Relaxed point defects in ZrO2 (Pca21)

Each is one defect in a periodic cell, named by the atoms that it adds and removes. Nearby atoms may have rearranged, and its site needn't be the most stable one. Unless it was free, the lattice is the bulk crystal's, which may come from another functional.

P in place of one O atom (O63PZr32, atomic moments summing to 0.6 μB), loosely relaxed in r2SCAN:
96
Lattice="10.5737 0 0 5.2868 -10.1458 0 5.2868 0 -10.1966" pbc="T T T"
Zr 13.36 -6.287 -10.191
O 19.907 -9.939 -8.995
O 9.251 -4.747 -8.959
O 6.746 -0.257 -8.997
O 14.697 -10.006 -8.944
O 11.956 -5.261 -8.907
O 17.223 -5.26 -8.931
O 14.607 -4.904 -8.913
O 12.013 -0.194 -8.939
O 16.54 -7.977 -8.364
O 13.862 -7.311 -8.356
O 5.955 -2.878 -8.367
O 11.272 -2.923 -8.365
O 13.923 -2.17 -8.383
O 8.541 -7.131 -8.302
O 8.628 -2.144 -8.311
P 10.962 -8.141 -8.017
Zr 18.335 -8.932 -7.675
Zr 7.683 -3.837 -7.668
Zr 5.147 -1.125 -7.684
Zr 13.207 -9.12 -7.643
Zr 15.682 -6.262 -7.648
Zr 10.304 -5.891 -7.575
Zr 13.081 -3.871 -7.65
Zr 10.467 -1.217 -7.649
O 14.53 -9.995 -6.356
O 9.17 -9.95 -6.407
O 6.48 -5.261 -6.378
O 14.427 -4.892 -6.369
O 6.621 -0.323 -6.377
O 11.836 -0.17 -6.404
O 11.8 -5.203 -6.332
O 9.09 -4.766 -6.319
O 7.254 -7.965 -5.805
O 15.187 -7.255 -5.81
O 7.223 -2.919 -5.78
O 12.521 -2.855 -5.83
O 4.594 -2.183 -5.849
O 9.909 -2.172 -5.779
O 12.642 -8.044 -5.711
O 9.886 -7.088 -5.606
Zr 10.786 -8.896 -5.217
Zr 16.049 -8.966 -5.107
Zr 13.387 -6.269 -5.089
Zr 8.076 -6.247 -5.076
Zr 5.441 -3.879 -5.101
Zr 8.102 -1.213 -5.096
Zr 13.412 -1.166 -5.134
Zr 10.753 -3.857 -5.034
O 9.368 -9.919 -3.872
O 12.002 -0.197 -3.868
O 14.636 -9.957 -3.843
O 6.695 -5.262 -3.808
O 12.016 -5.257 -3.804
O 9.348 -4.857 -3.785
O 14.644 -4.887 -3.82
O 6.698 -0.184 -3.849
O 11.278 -7.959 -3.269
O 13.933 -7.251 -3.258
O 5.997 -2.885 -3.261
O 3.361 -2.178 -3.284
O 8.64 -2.2 -3.259
O 5.989 -7.993 -3.249
O 8.592 -7.221 -3.198
O 11.306 -2.892 -3.243
Zr 7.801 -8.982 -2.595
Zr 13.04 -8.96 -2.601
Zr 5.124 -6.27 -2.556
Zr 10.403 -6.269 -2.562
Zr 5.136 -1.155 -2.605
Zr 10.406 -1.191 -2.593
Zr 7.768 -3.905 -2.547
Zr 13.081 -3.894 -2.542
O 1.276 -0.259 -1.356
O 9.176 -9.954 -1.298
O 14.439 -9.982 -1.336
O 6.511 -5.285 -1.267
O 11.791 -5.273 -1.276
O 3.877 -4.904 -1.279
O 9.142 -4.892 -1.25
O 6.521 -0.2 -1.298
O 7.215 -7.991 -0.726
O 12.514 -7.97 -0.72
O 4.556 -7.277 -0.74
O 9.863 -7.262 -0.701
O 1.957 -2.93 -0.688
O 7.232 -2.904 -0.71
O 4.6 -2.196 -0.747
O 9.884 -2.182 -0.733
Zr 5.45 -9.024 -0.195
Zr 10.753 -8.97 -0.029
Zr 13.358 -6.256 -0.002
Zr 5.458 -3.888 -0.043
Zr 10.713 -3.907 -0.018
Zr 2.834 -1.216 -0.04
Zr 8.098 -1.188 -0.032

P in place of one O atom (O63PZr32, charge +2, atomic moments summing to 0.7 μB), loosely relaxed in r2SCAN:
96
Lattice="10.5737 0 0 5.2868 -10.1458 0 5.2868 0 -10.1966" pbc="T T T"
O 6.719 -0.109 -8.973
O 14.683 -9.975 -8.913
O 19.987 -9.763 -8.877
O 12.007 -5.263 -8.889
O 17.29 -5.305 -8.917
O 9.298 -4.873 -8.937
O 14.643 -4.88 -8.916
O 12.003 -0.226 -8.927
O 16.608 -7.934 -8.376
O 13.851 -7.299 -8.382
O 5.982 -2.879 -8.381
O 11.272 -2.934 -8.359
O 13.935 -2.105 -8.398
O 8.622 -2.167 -8.345
P 10.379 -8.312 -8.16
O 8.884 -7.418 -8.234
Zr 7.719 -3.869 -7.668
Zr 13.147 -9.052 -7.614
Zr 18.178 -9.046 -7.57
Zr 15.676 -6.245 -7.643
Zr 13.111 -3.831 -7.644
Zr 5.156 -1.189 -7.625
Zr 10.412 -1.234 -7.646
Zr 10.45 -5.901 -7.526
O 14.445 -9.97 -6.363
O 6.503 -5.272 -6.383
O 14.441 -4.889 -6.371
O 9.144 -4.783 -6.352
O 6.569 -0.266 -6.36
O 11.742 -0.173 -6.367
O 9.097 -10 -6.347
O 11.854 -5.15 -6.301
O 12.516 -7.943 -5.891
O 12.511 -2.825 -5.85
O 4.59 -2.208 -5.86
O 7.214 -7.958 -5.783
O 15.149 -7.269 -5.835
O 7.223 -2.909 -5.82
O 9.882 -2.16 -5.784
O 9.907 -7.095 -5.672
Zr 10.734 -8.916 -5.197
Zr 15.998 -8.95 -5.055
Zr 13.386 -6.254 -5.089
Zr 8.1 -6.245 -5.087
Zr 5.456 -3.895 -5.102
Zr 8.077 -1.213 -5.084
Zr 13.39 -1.193 -5.071
Zr 10.752 -3.825 -5.025
O 11.999 -0.183 -3.856
O 14.624 -9.968 -3.826
O 9.379 -9.932 -3.838
O 6.703 -5.277 -3.815
O 12.015 -5.246 -3.798
O 9.35 -4.86 -3.805
O 14.647 -4.883 -3.823
O 6.702 -0.171 -3.84
O 11.302 -7.943 -3.31
O 13.947 -7.274 -3.305
O 6.018 -2.881 -3.284
O 3.38 -2.182 -3.272
O 8.651 -2.21 -3.26
O 5.978 -8.013 -3.191
O 8.623 -7.233 -3.244
O 11.321 -2.881 -3.247
Zr 7.835 -8.983 -2.603
Zr 13.034 -8.956 -2.585
Zr 5.134 -6.252 -2.567
Zr 10.419 -6.265 -2.577
Zr 7.773 -3.915 -2.561
Zr 5.151 -1.169 -2.581
Zr 10.407 -1.203 -2.592
Zr 13.09 -3.885 -2.546
O 1.314 -0.29 -1.36
O 14.446 -9.99 -1.306
O 9.185 -9.949 -1.275
O 6.517 -5.267 -1.26
O 11.823 -5.283 -1.276
O 3.882 -4.892 -1.283
O 9.17 -4.875 -1.267
O 6.525 -0.189 -1.284
O 4.544 -7.257 -0.766
O 7.237 -7.963 -0.747
O 12.523 -7.961 -0.72
O 9.879 -7.259 -0.719
O 1.968 -2.926 -0.683
O 7.225 -2.888 -0.723
O 4.597 -2.194 -0.727
O 9.886 -2.178 -0.718
Zr 5.495 -8.994 -0.317
Zr 13.363 -6.231 -0.066
Zr 8.08 -1.223 -0.053
Zr 10.747 -8.968 -0.024
Zr 8.108 -6.259 -0.016
Zr 5.449 -3.891 -0.024
Zr 10.745 -3.898 -0.027
Zr 2.833 -1.194 -0.021
